Relaxed structures: Fm-3m Rb2PtCl6(110) on Pm-3m BaZrO3(110)

1 cell of Rb2PtCl6(110) on 3 of BaZrO3(110), with [1-10] along [1-11]; the film is strained by +4.5% and +4.5% in the plane and −2.1% along its normal. The learned potential PET-MAD placed the film on the substrate, for up to three pairs of terminations. DFT then relaxed up to 6 Å on each side of the interface, with the rest of the substrate held and the rest of the film rigid, and the same atoms of each slab alone.

The interface (21 Ba, 36 Cl, 63 O, 6 Pt, 12 Rb and 21 Zr atoms), relaxed in r2SCAN+rVV10:
159
Lattice="4.1947 5.9322 0 -8.3894 5.9322 0 0 0 56" pbc="T T F"
O -6.289 4.788 7.185
O -2.095 4.788 7.185
O 2.1 4.788 7.185
O 0.003 2.798 8.127
O -4.192 8.73 8.127
O 0.003 8.73 8.127
Ba 0.002 0.053 8.179
Ba -4.193 5.985 8.179
Ba 0.002 5.985 8.179
Zr -2.096 3.191 8.252
Zr 2.099 3.191 8.252
Zr -2.096 9.123 8.252
O -6.291 7.266 9.573
O -2.097 7.266 9.573
O 2.098 7.266 9.573
O -2.099 4.259 9.899
O 2.096 4.259 9.899
O -2.099 10.191 9.899
Ba -4.194 2.973 11.229
Ba 0.001 2.973 11.229
O -4.194 5.914 11.181
O 0.001 5.914 11.181
Zr -6.292 5.969 11.183
Zr -2.097 5.969 11.183
Zr 2.097 5.969 11.183
Ba -4.194 8.905 11.229
O -4.194 11.846 11.181
O -2.097 1.483 12.681
O -6.292 4.449 12.681
O -2.097 4.449 12.681
O 2.097 4.449 12.681
O -6.292 7.415 12.681
O -2.097 7.415 12.681
Ba 0 0 14.164
O -4.195 2.966 14.164
Zr -2.097 2.966 14.164
O 0 2.966 14.164
Zr 2.097 2.966 14.164
Ba -4.195 5.932 14.164
Ba 0 5.932 14.164
O -4.195 8.898 14.164
Zr -2.097 8.898 14.164
O -2.097 1.483 15.647
O -6.292 4.449 15.647
O -2.097 4.449 15.647
O 2.097 4.449 15.647
O -6.292 7.415 15.647
O -2.097 7.415 15.647
O 0 0 17.13
Ba -4.195 2.966 17.13
Ba 0 2.966 17.13
Zr -6.292 5.932 17.13
O -4.195 5.932 17.13
Zr -2.097 5.932 17.13
O 0 5.932 17.13
Zr 2.097 5.932 17.13
Ba -4.195 8.898 17.13
O -2.097 1.483 18.613
O -6.292 4.449 18.613
O -2.097 4.449 18.613
O 2.097 4.449 18.613
O -6.292 7.415 18.613
O -2.097 7.415 18.613
Ba 0 0 20.096
O -4.195 2.966 20.096
Zr -2.097 2.966 20.096
O 0 2.966 20.096
Zr 2.097 2.966 20.096
Ba -4.195 5.932 20.096
Ba 0 5.932 20.096
O -4.195 8.898 20.096
Zr -2.097 8.898 20.096
O -2.097 1.483 21.579
O -6.292 4.449 21.579
O -2.097 4.449 21.579
O 2.097 4.449 21.579
O -6.292 7.415 21.579
O -2.097 7.415 21.579
Ba -4.187 2.961 22.995
Ba -0.004 2.962 23.048
O -4.194 5.947 23.041
Ba -4.211 8.915 23.048
O -0.012 5.926 23.071
Zr 2.089 5.944 23.088
Zr -6.284 5.975 23.072
Zr -2.108 5.962 23.064
O -4.19 11.829 23.101
O 2.053 4.238 24.338
O -2.15 4.272 24.375
O -2.007 10.219 24.377
O -6.294 7.267 24.692
O -2.108 7.257 24.693
O 2.1 7.253 24.686
Zr -2.133 3.149 25.989
Zr 2.084 3.193 26.043
O -4.175 8.842 25.987
Zr -2.075 9.08 25.96
O -0.034 2.83 26.088
Ba -0.054 5.929 26.068
Ba -8.356 5.97 26.059
Ba -4.203 6.037 26.109
O -0.004 8.618 26.175
O 2.065 4.852 27.008
O -2.184 4.694 27.145
O -6.168 4.665 27.167
Cl -6.231 7.52 28.404
Cl -4.069 10.135 29.005
Rb -5.189 4.315 29.9
Cl -3.44 7.233 30.15
Cl 1.206 4.106 30.337
Pt -5.309 8.656 30.272
Rb -1.032 1.026 30.398
Cl -6.397 7.081 31.672
Cl -2.261 3.976 31.905
Cl 0.006 7.221 31.908
Cl -4.453 9.74 32.115
Cl -5.156 4.002 33.506
Cl -1.348 1.295 33.633
Pt -3.255 2.654 33.56
Rb 0.872 4.127 33.627
Rb -3.232 7.002 33.555
Cl -2.312 4.043 35.198
Cl -0.044 7.236 35.204
Cl -6.339 7.231 35.346
Cl -4.406 9.968 35.341
Rb -1.161 1.173 36.976
Cl 1.106 4.024 36.976
Rb -5.394 4.167 36.977
Cl -3.464 7.242 36.975
Pt -5.372 8.601 36.973
Cl -6.336 7.236 38.607
Cl -4.409 9.975 38.601
Cl -2.308 4.036 38.744
Cl -0.047 7.231 38.749
Cl -1.366 1.31 40.378
Pt -3.274 2.669 40.376
Cl -5.186 4.024 40.379
Rb 0.898 4.167 40.38
Rb -3.259 7.105 40.379
Cl -2.312 4.043 42.005
Cl -0.044 7.236 42.01
Cl -4.406 9.968 42.147
Cl -6.339 7.231 42.152
Rb -1.163 1.172 43.767
Cl 1.109 4.016 43.773
Rb -5.391 4.168 43.765
Cl -3.461 7.254 43.767
Pt -5.37 8.601 43.789
Cl -2.313 4.02 45.486
Cl -0.039 7.245 45.492
Cl -6.318 7.256 45.456
Cl -4.42 9.952 45.451
Pt -3.274 2.671 47.15
Cl -5.182 4.024 47.149
Rb 0.703 4.312 47.064
Rb -3.059 6.962 47.058
Cl -1.364 1.319 47.15
Cl -2.3 4.054 48.756
Cl -0.056 7.23 48.761

The strained slab of Fm-3m Rb2PtCl6(110) alone (36 Cl, 6 Pt and 12 Rb atoms), relaxed in r2SCAN+rVV10:
54
Lattice="4.1947 5.9322 0 -8.3894 5.9322 0 0 0 33.6" pbc="T T F"
Cl -6.373 7.242 6.728
Cl -4.435 9.985 6.728
Cl -3.492 7.264 8.346
Pt -5.402 8.612 8.337
Rb -0.964 1.025 8.411
Cl 1.078 4.029 8.353
Rb -5.647 4.334 8.405
Cl -2.354 4.023 10.026
Cl -6.358 7.254 9.998
Cl -0.059 7.257 10.03
Cl -4.441 9.969 9.997
Cl -1.393 1.331 11.705
Pt -3.304 2.676 11.685
Cl -5.214 4.021 11.701
Rb 0.865 4.179 11.703
Rb -3.276 7.105 11.699
Cl -2.34 4.048 13.322
Cl -0.072 7.242 13.327
Cl -6.367 7.237 13.469
Cl -4.434 9.973 13.465
Rb -1.19 1.179 15.099
Cl 1.078 4.03 15.1
Rb -5.422 4.172 15.101
Cl -3.492 7.248 15.098
Pt -5.4 8.606 15.097
Cl -6.364 7.242 16.73
Cl -4.438 9.98 16.725
Cl -2.336 4.041 16.868
Cl -0.075 7.237 16.872
Cl -1.394 1.316 18.501
Pt -3.303 2.674 18.5
Cl -5.214 4.03 18.503
Rb 0.87 4.172 18.504
Rb -3.287 7.111 18.502
Cl -2.34 4.048 20.128
Cl -0.072 7.242 20.134
Cl -6.367 7.237 20.276
Cl -4.434 9.973 20.271
Rb -1.191 1.177 21.89
Cl 1.081 4.022 21.897
Rb -5.419 4.174 21.889
Cl -3.489 7.259 21.891
Pt -5.398 8.607 21.913
Cl -2.342 4.026 23.61
Cl -6.346 7.262 23.579
Cl -0.068 7.251 23.615
Cl -4.448 9.957 23.575
Rb 0.675 4.317 25.188
Rb -3.087 6.967 25.182
Cl -1.392 1.324 25.274
Pt -3.302 2.677 25.273
Cl -5.211 4.029 25.273
Cl -2.328 4.059 26.88
Cl -0.084 7.236 26.884
